Relaxed structures: CaLaCo4As4

In CaLaCo4As4, every Co atom was replaced by Mn or Ni. Each began in the structure of CaLaCo4As4, and the atoms and the lattice relaxed within its symmetry.

CaLaCo4As4 (P4/mmm), spin-polarized, relaxed in HSE06 (our DFT code):
{"group": "P4/mmm", "cell": {"a": 4.111, "c": 9.801}, "sites": [["As", "2g", 0, 0, 0.3607], ["As", "2h", 0.5, 0.5, 0.1365], ["Ca", "1a", 0, 0, 0], ["Co", "4i", 0, 0.5, 0.2481], ["La", "1d", 0.5, 0.5, 0.5]]}

CaLaCo4As4 (P4/mmm), spin-polarized, relaxed in HSE12 (our DFT code) (doubtful):
{"group": "P4/mmm", "cell": {"a": 4.167, "c": 10.71}, "sites": [["As", "2g", 0, 0, 0.3614], ["As", "2h", 0.5, 0.5, 0.119], ["Ca", "1a", 0, 0, 0], ["Co", "4i", 0, 0.5, 0.2385], ["La", "1d", 0.5, 0.5, 0.5]]}

CaLaCo4As4 (P4/mmm), spin-polarized, relaxed in vdW-DF-cx (SIESTA):
{"group": "P4/mmm", "cell": {"a": 4.011, "c": 10.359}, "sites": [["As", "2g", 0, 0, 0.3589], ["As", "2h", 0.5, 0.5, 0.1294], ["Ca", "1a", 0, 0, 0], ["Co", "4i", 0, 0.5, 0.2433], ["La", "1d", 0.5, 0.5, 0.5]]}

CaLaMn4As4 (P4/mmm), spin-polarized, relaxed in PBEsol (our DFT code):
{"group": "P4/mmm", "cell": {"a": 3.796, "c": 11.981}, "sites": [["As", "2g", 0, 0, 0.3643], ["As", "2h", 0.5, 0.5, 0.128], ["Ca", "1a", 0, 0, 0], ["La", "1d", 0.5, 0.5, 0.5], ["Mn", "4i", 0, 0.5, 0.2463]]}

CaLaMn4As4 (P4/mmm), spin-polarized, relaxed in HSE06 (our DFT code):
{"group": "P4/mmm", "cell": {"a": 4.114, "c": 12.746}, "sites": [["As", "2g", 0, 0, 0.3802], ["As", "2h", 0.5, 0.5, 0.1229], ["Ca", "1a", 0, 0, 0], ["La", "1d", 0.5, 0.5, 0.5], ["Mn", "4i", 0, 0.5, 0.2507]]}

CaLaNi4As4 (P4/mmm), relaxed in PBEsol (our DFT code):
{"group": "P4/mmm", "cell": {"a": 4.058, "c": 9.935}, "sites": [["As", "2g", 0, 0, 0.3641], ["As", "2h", 0.5, 0.5, 0.1294], ["Ca", "1a", 0, 0, 0], ["La", "1d", 0.5, 0.5, 0.5], ["Ni", "4i", 0, 0.5, 0.2451]]}

CaLaNi4As4 (P4/mmm), relaxed in HSE06 (our DFT code):
{"group": "P4/mmm", "cell": {"a": 4.124, "c": 9.748}, "sites": [["As", "2g", 0, 0, 0.3629], ["As", "2h", 0.5, 0.5, 0.1318], ["Ca", "1a", 0, 0, 0], ["La", "1d", 0.5, 0.5, 0.5], ["Ni", "4i", 0, 0.5, 0.2461]]}

CaLaNi4As4 (P4/mmm), relaxed in HSE12 (our DFT code):
{"group": "P4/mmm", "cell": {"a": 4.121, "c": 9.697}, "sites": [["As", "2g", 0, 0, 0.3628], ["As", "2h", 0.5, 0.5, 0.1318], ["Ca", "1a", 0, 0, 0], ["La", "1d", 0.5, 0.5, 0.5], ["Ni", "4i", 0, 0.5, 0.2462]]}

CaLaNi4As4 (P4/mmm), relaxed in vdW-DF-cx (SIESTA):
{"group": "P4/mmm", "cell": {"a": 4.093, "c": 10.049}, "sites": [["As", "2g", 0, 0, 0.3647], ["As", "2h", 0.5, 0.5, 0.1293], ["Ca", "1a", 0, 0, 0], ["La", "1d", 0.5, 0.5, 0.5], ["Ni", "4i", 0, 0.5, 0.2455]]}
